Relaxed structures: P63mc CdS(0001)A on P-3m1 Ge2Sb2Te5(0001)

4 cells of CdS(0001)A on 4 of Ge2Sb2Te5(0001), with [2-1-10] along [11-20]; the film is strained by +2.3% and +2.3% in the plane and −2.3% along its normal. The learned potential PET-MAD placed the film on the substrate, for up to three pairs of terminations. DFT then relaxed up to 6 Å on each side of the interface, with the rest of the substrate held and the rest of the film rigid, and the same atoms of each slab alone.

The strained slab of P63mc CdS(0001)A alone (28 Cd and 28 S atoms), relaxed in r2SCAN+rVV10:
56
Lattice="8.4865 0 0 -4.2433 7.3495 0 0 0 34.56" pbc="T T F"
S 2.307 1.339 6.931
S 6.293 1.339 6.93
Cd 0.056 2.341 6.92
S 4.302 4.794 6.922
Cd -2.189 6.239 6.916
Cd 2.307 6.241 6.914
S 0.059 4.939 6.979
Cd 4.299 4.868 9.444
Cd 2.23 1.287 9.454
Cd 6.365 1.287 9.454
Cd 0.057 4.934 9.568
S 0.054 2.467 10.251
S 4.297 2.483 10.309
S -2.083 6.164 10.251
S 2.194 6.165 10.251
Cd 0.053 2.479 12.809
Cd 4.296 2.479 12.809
Cd -2.069 6.154 12.809
Cd 2.174 6.154 12.809
S 2.174 1.254 13.557
S 6.417 1.254 13.557
S 0.052 4.929 13.557
S 4.296 4.929 13.557
Cd 2.175 1.254 16.11
Cd 6.418 1.254 16.11
Cd 0.053 4.928 16.11
Cd 4.297 4.928 16.11
S 0.053 2.478 16.858
S 4.297 2.478 16.858
S -2.068 6.153 16.858
S 2.175 6.153 16.858
Cd 0.053 2.479 19.412
Cd 4.296 2.479 19.412
Cd -2.069 6.154 19.412
Cd 2.174 6.154 19.412
S 2.174 1.254 20.16
S 6.417 1.254 20.16
S 0.052 4.929 20.16
S 4.296 4.929 20.16
Cd 2.175 1.254 22.713
Cd 6.418 1.254 22.713
Cd 0.053 4.928 22.713
Cd 4.297 4.928 22.713
S 4.297 2.487 23.375
S -2.075 6.149 23.374
S 2.182 6.149 23.376
S 0.052 2.478 23.603
Cd 4.291 2.689 25.887
Cd -2.257 6.042 25.883
Cd 2.353 6.044 25.887
Cd 0.046 2.474 26.203
S 2.264 1.196 26.748
S 6.314 1.198 26.761
S 0.049 5.036 26.75
S 4.291 4.928 26.936
Cd 4.287 0.023 27.646

The interface (28 Cd, 16 Ge, 28 S, 16 Sb and 40 Te atoms), relaxed in r2SCAN+rVV10:
128
Lattice="8.4865 0 0 -4.2433 7.3495 0 0 0 69.12" pbc="T T F"
Te 2.125 1.227 6.912
Te 6.368 1.227 6.912
Te 0.003 4.902 6.912
Te 4.247 4.902 6.912
Sb 0.006 0.004 8.618
Sb 4.249 0.004 8.618
Sb -2.116 3.679 8.618
Sb 2.127 3.679 8.618
Te 0.002 2.452 10.634
Te 4.245 2.452 10.634
Te -2.12 6.127 10.634
Te 2.124 6.127 10.634
Ge 2.122 1.225 12.293
Ge 6.365 1.225 12.293
Ge 0 4.9 12.293
Ge 4.243 4.9 12.293
Te 0 0 14.012
Te 4.243 0 14.012
Te -2.122 3.675 14.012
Te 2.122 3.675 14.012
Ge 0 2.45 15.731
Ge 4.243 2.45 15.731
Ge -2.122 6.125 15.731
Ge 2.122 6.125 15.731
Te 2.122 1.225 17.39
Te 6.365 1.225 17.39
Te 0 4.9 17.39
Te 4.243 4.9 17.39
Sb 0 0 19.419
Sb 4.243 0 19.419
Sb -2.122 3.675 19.419
Sb 2.122 3.675 19.419
Te 0 2.45 21.122
Te 4.243 2.45 21.122
Te -2.122 6.125 21.122
Te 2.122 6.125 21.122
Te 2.122 1.225 24.233
Te 6.365 1.225 24.233
Te 0 4.9 24.233
Te 4.243 4.9 24.233
Sb 0 0 25.935
Sb 4.243 0 25.935
Sb -2.122 3.675 25.935
Sb 2.122 3.675 25.935
Te 0 2.45 27.964
Te 4.243 2.45 27.964
Te -2.122 6.125 27.964
Te 2.122 6.125 27.964
Ge 2.122 1.225 29.624
Ge 6.365 1.225 29.624
Ge 0 4.9 29.624
Ge 4.243 4.9 29.624
Te 0 0 31.343
Te 4.243 0 31.343
Te -2.122 3.675 31.343
Te 2.122 3.675 31.343
Ge 0 2.45 33.061
Ge 4.243 2.45 33.061
Ge -2.122 6.125 33.061
Ge 2.122 6.125 33.061
Te 2.145 1.173 34.702
Te -0.005 4.903 34.694
Te 4.3 4.905 34.702
Te 6.384 1.214 34.833
Sb -2.134 3.709 36.745
Sb 2.127 3.671 36.729
Sb -0.036 7.342 36.744
Sb 8.476 0.005 36.78
Te 0.089 2.493 38.423
Te 4.2 2.474 38.406
Te 2.129 6.025 38.423
Te -2.105 6.115 38.604
S 6.373 1.221 40.239
Cd -0.154 2.355 41.646
Cd 4.411 2.353 41.648
Cd 2.127 6.305 41.645
Cd -2.119 6.123 41.745
S 2.13 3.669 42.155
S -2.115 3.771 42.532
S -4.153 7.297 42.535
S -0.081 7.295 42.531
Cd 2.127 3.669 44.771
Cd -2.117 3.676 45.051
Cd -4.232 7.34 45.054
Cd -0.001 7.34 45.05
S 0.004 2.445 45.733
S 4.247 2.445 45.733
S -2.118 6.12 45.733
S 2.125 6.12 45.733
Cd 0.002 2.445 48.286
Cd 4.246 2.445 48.286
Cd -2.119 6.12 48.286
Cd 2.124 6.12 48.286
S -2.119 3.67 49.034
S 2.124 3.67 49.034
S -4.241 7.344 49.034
S 0.003 7.344 49.034
Cd -2.118 3.67 51.588
Cd 2.125 3.67 51.588
Cd -4.24 7.345 51.588
Cd 0.003 7.345 51.588
S 0.004 2.445 52.336
S 4.247 2.445 52.336
S -2.118 6.12 52.336
S 2.125 6.12 52.336
Cd 0.002 2.445 54.889
Cd 4.246 2.445 54.889
Cd -2.119 6.12 54.889
Cd 2.124 6.12 54.889
S -2.119 3.67 55.637
S 2.124 3.67 55.637
S -4.241 7.344 55.637
S 0.003 7.344 55.637
Cd -0.003 0.007 58.188
Cd -2.112 3.659 58.187
Cd 2.104 3.66 58.187
Cd -0.005 7.34 58.187
S -0.003 2.442 58.883
S 4.239 2.434 58.93
S -2.119 6.119 58.935
S 2.112 6.121 58.934
Cd 4.24 2.928 61.42
Cd -2.548 5.866 61.425
Cd 2.539 5.865 61.425
Cd -0.005 2.437 61.454
S -0.004 0.039 62.332
S -2.08 3.635 62.337
S 2.071 3.633 62.334

The strained slab of P63mc CdS(0001)A alone (28 Cd and 28 S atoms), relaxed in r2SCAN+rVV10:
56
Lattice="8.4865 0 0 -4.2433 7.3495 0 0 0 35.84" pbc="T T F"
S 6.352 1.224 6.739
Cd -0.253 2.31 8.189
Cd 4.471 2.311 8.187
Cd 2.108 6.401 8.188
S 2.112 3.671 8.719
Cd -2.137 6.126 9.19
S -2.133 3.701 9.284
S -0.035 7.335 9.285
S 4.25 7.337 9.291
Cd 2.112 3.67 11.357
Cd 4.263 0.014 11.802
Cd 8.443 0.014 11.807
Cd 6.353 3.633 11.801
S -0.013 2.446 12.457
S 4.23 2.446 12.457
S -2.135 6.121 12.457
S 2.108 6.121 12.457
Cd -0.015 2.446 15.011
Cd 4.229 2.446 15.011
Cd -2.136 6.121 15.011
Cd 2.107 6.121 15.011
S 2.107 3.671 15.759
S 6.35 3.671 15.759
S -0.014 7.346 15.759
S 4.229 7.346 15.759
Cd 2.108 3.671 18.312
Cd 6.351 3.671 18.312
Cd -0.014 7.346 18.312
Cd 4.23 7.346 18.312
S -0.013 2.446 19.06
S 4.23 2.446 19.06
S -2.135 6.121 19.06
S 2.108 6.121 19.06
Cd -0.015 2.446 21.614
Cd 4.229 2.446 21.614
Cd -2.136 6.121 21.614
Cd 2.107 6.121 21.614
S 2.107 3.671 22.362
S 6.35 3.671 22.362
S -0.014 7.346 22.362
S 4.229 7.346 22.362
Cd 8.467 0.008 24.913
Cd 2.087 3.661 24.912
Cd 6.358 3.66 24.912
Cd -0.022 7.341 24.912
S -0.02 2.444 25.607
S 4.222 2.436 25.655
S -2.136 6.12 25.66
S 2.095 6.122 25.659
Cd 4.223 2.929 28.145
Cd -2.565 5.868 28.15
Cd 2.522 5.866 28.149
Cd -0.022 2.438 28.179
S -0.021 0.04 29.057
S -2.097 3.636 29.062
S 2.054 3.634 29.058
